Relaxed structures: Pnma LaYO3(110) on Pnna BiNbO4(010)

1 cell of LaYO3(110) on 2 of BiNbO4(010), with [001] along [100]; the film is strained by −3.2% and −4.6% in the plane and +3.5% along its normal. The learned potential PET-MAD placed the film on the substrate, for up to three pairs of terminations. DFT then relaxed up to 6 Å on each side of the interface, with the rest of the substrate held and the rest of the film rigid, and the same atoms of each slab alone.

The interface (16 Bi, 16 La, 16 Nb, 112 O and 16 Y atoms), relaxed in r2SCAN+rVV10:
176
Lattice="0 5.6805 0 -9.9596 0 0 0 0 57.6" pbc="T T F"
Bi -6.38 4.158 7.2
Bi -1.4 4.158 7.2
O -5.592 2.336 7.775
O -0.612 2.336 7.775
O -9.667 5.044 7.919
O -4.688 5.044 7.919
O -7.495 0.698 8.978
O -2.515 0.698 8.978
O -7.373 3.715 8.995
O -2.394 3.715 8.995
Nb -6.252 1.892 9.544
Nb -1.273 1.892 9.544
Nb -8.845 4.854 9.659
Nb -3.865 4.854 9.659
O -4.995 0.695 10.327
O -0.015 0.695 10.327
O -9.892 3.488 10.299
O -4.912 3.488 10.299
O -7.07 2.359 11.314
O -2.091 2.359 11.314
O -7.924 5.189 11.415
O -2.944 5.189 11.415
Bi -8.591 1.42 12.509
Bi -3.611 1.42 12.509
Bi -6.349 4.26 12.509
Bi -1.369 4.26 12.509
O -7.052 0.469 13.663
O -2.073 0.469 13.663
O -7.887 3.31 13.663
O -2.907 3.31 13.663
O -9.935 2.041 14.757
O -4.955 2.041 14.757
O -5.005 4.881 14.757
O -0.025 4.881 14.757
Nb -6.225 0.859 15.427
Nb -1.245 0.859 15.427
Nb -8.715 3.699 15.427
Nb -3.735 3.699 15.427
O -7.495 2.041 16.097
O -2.515 2.041 16.097
O -7.445 4.881 16.097
O -2.465 4.881 16.097
O -5.397 0.469 17.191
O -0.417 0.469 17.191
O -9.542 3.31 17.191
O -4.563 3.31 17.191
Bi -8.839 1.42 18.345
Bi -3.859 1.42 18.345
Bi -6.101 4.26 18.345
Bi -1.121 4.26 18.345
O -5.397 2.371 19.499
O -0.417 2.371 19.499
O -9.542 5.211 19.499
O -4.563 5.211 19.499
O -7.495 0.799 20.593
O -2.515 0.799 20.593
O -7.445 3.639 20.593
O -2.465 3.639 20.593
Nb -6.225 1.981 21.263
Nb -1.245 1.981 21.263
Nb -8.715 4.821 21.263
Nb -3.735 4.821 21.263
O -9.935 0.799 21.933
O -4.955 0.799 21.933
O -5.005 3.639 21.933
O -0.025 3.639 21.933
O -7.052 2.371 23.027
O -2.073 2.371 23.027
O -7.887 5.211 23.027
O -2.907 5.211 23.027
Bi -8.591 1.42 24.181
Bi -3.611 1.42 24.181
Bi -6.349 4.26 24.181
Bi -1.369 4.26 24.181
O -6.966 0.54 25.334
O -1.978 0.565 25.297
O -8.036 3.376 25.261
O -2.999 3.376 25.25
O -4.653 1.7 26.496
O -0.322 4.617 26.51
O -5.294 4.572 26.562
O -9.65 1.659 26.681
Nb -6.065 0.715 27.133
Nb -8.882 3.554 27.072
Nb -3.712 3.638 27.099
Nb -1.335 0.722 27.182
O -7.159 2.215 27.645
O -2.193 2.277 27.634
O -2.844 5.166 27.619
O -7.693 4.923 27.675
O -4.315 3.118 28.784
O -9.454 3.228 28.908
O -0.861 0.255 29.104
O -5.744 0.396 29.105
Bi -8.699 0.972 29.135
La -6.487 3.716 29.6
Bi -3.183 1.542 30.079
O -7.815 2.17 30.812
Y -0.288 4.023 30.906
O -8.431 5.265 30.895
O -4.794 2.539 31.066
Y -6.068 0.839 31.422
O -1.997 2.591 31.649
O -3.841 0.3 31.992
O -6.14 4.469 32.023
O -1.03 5.361 32.592
La -9.081 1.062 32.696
La -4.083 3.852 32.781
O -9.353 3.288 32.866
O -6.649 1.702 33.342
Y -2.436 1.028 33.565
Y -7.34 3.803 33.705
O -8.49 5.489 34.58
La -0.57 4.016 34.772
O -5.538 4.535 34.788
O -3.804 2.176 34.9
O -2.688 5.065 35.048
O -0.853 1.672 35.052
La -5.912 1.075 35.387
O -7.967 2.783 35.682
Y -9.083 1.023 36.32
Y -4.102 3.862 36.318
O -0.22 4.896 36.971
O -7.217 0.289 37.291
La -2.248 0.924 37.328
O -5.599 2.774 37.536
O -4.289 5.622 37.652
O -2.671 3.126 37.9
La -7.648 3.765 37.862
O -9.669 2.067 38.217
Y -5.789 1.024 38.873
Y -0.809 3.862 38.873
O -1.907 5.66 39.531
O -8.906 4.597 39.846
La -3.928 3.96 39.884
O -7.288 2.1 40.1
O -5.98 4.948 40.204
La -9.332 1.118 40.419
O -4.361 1.756 40.457
O -1.399 2.827 40.774
Y -2.497 1.023 41.43
Y -7.475 3.862 41.429
O -3.594 4.896 42.081
O -0.631 0.289 42.401
La -5.622 0.924 42.438
O -8.973 2.774 42.647
O -7.662 5.622 42.762
O -6.045 3.126 43.011
La -1.062 3.765 42.972
O -3.083 2.067 43.327
Y -9.162 1.024 43.984
Y -4.183 3.862 43.983
O -5.281 5.66 44.642
O -2.33 4.617 44.932
La -7.322 3.952 44.968
O -0.699 2.179 45.159
O -9.362 4.925 45.287
La -2.712 1.129 45.515
O -7.715 1.744 45.537
O -4.859 2.846 45.879
Y -5.861 1.01 46.502
Y -0.939 3.913 46.578
O -7.01 4.898 47.206
La -8.992 1.028 47.502
O -1.168 0.185 47.556
O -4.033 0.262 47.614
O -2.534 2.761 47.637
O -9.524 3.13 48.126
La -4.62 3.701 48.168
O -6.573 2.167 48.39
Y -2.554 1.13 48.93
Y -7.797 4.039 49.025
O -8.359 0.342 49.694
O -4.155 1.983 50.053
O -5.882 4.597 50.056
La -6.183 1.066 50.417

The strained slab of Pnma LaYO3(110) alone (16 La, 48 O and 16 Y atoms), relaxed in r2SCAN+rVV10:
80
Lattice="0 5.6805 0 -9.9596 0 0 0 0 33.6" pbc="T T F"
La -7.121 3.888 6.617
O -7.349 1.705 6.857
O -9.153 4.878 6.885
O -4.895 3.189 7.249
Y -5.433 1.197 7.888
Y -0.774 4.011 8.004
O -6.661 5.031 8.589
O -3.705 0.293 8.794
La -8.625 0.872 8.778
O -9.182 3.141 9.245
O -0.754 5.611 9.325
O -2.108 3.028 9.399
La -4.266 3.877 9.454
O -6.244 2.083 9.701
Y -2.357 1.078 10.362
Y -7.399 3.856 10.443
O -8.381 0.018 11.071
La -0.589 3.974 11.419
O -5.551 4.583 11.416
O -3.893 2.096 11.652
O -2.614 5.02 11.774
La -5.942 1.115 11.972
O -0.957 1.777 12.002
O -7.987 2.826 12.296
Y -9.08 1.022 12.967
Y -4.098 3.862 12.966
O -0.217 4.895 13.618
O -7.213 0.289 13.938
La -2.245 0.923 13.975
O -5.596 2.773 14.184
O -4.285 5.622 14.299
O -2.667 3.125 14.548
La -7.644 3.765 14.509
O -9.666 2.067 14.864
Y -5.785 1.023 15.521
Y -0.805 3.861 15.521
O -1.904 5.659 16.179
La -3.925 3.96 16.532
O -8.903 4.596 16.493
O -7.285 2.099 16.748
O -5.977 4.947 16.852
La -9.328 1.118 17.067
O -4.357 1.756 17.105
O -1.396 2.827 17.421
Y -2.494 1.022 18.078
Y -7.472 3.862 18.076
O -3.59 4.895 18.729
O -0.627 0.289 19.049
La -5.619 0.923 19.086
O -8.97 2.773 19.294
O -7.659 5.622 19.41
La -1.059 3.765 19.62
O -6.041 3.125 19.658
O -3.08 2.067 19.975
Y -9.159 1.023 20.632
Y -4.179 3.861 20.631
O -5.278 5.659 21.289
La -7.318 3.951 21.616
O -2.327 4.616 21.58
O -0.696 2.179 21.807
O -9.359 4.925 21.934
La -2.708 1.128 22.163
O -7.711 1.743 22.185
O -4.856 2.845 22.526
Y -5.857 1.009 23.15
Y -0.935 3.912 23.226
O -7.007 4.897 23.854
La -8.989 1.027 24.149
O -1.164 0.185 24.203
O -4.03 0.262 24.261
O -2.531 2.76 24.285
O -9.521 3.129 24.774
La -4.617 3.701 24.816
O -6.569 2.167 25.037
Y -2.55 1.13 25.577
Y -7.794 4.038 25.673
O -8.355 0.342 26.342
O -4.152 1.982 26.701
O -5.878 4.596 26.704
La -6.18 1.065 27.065
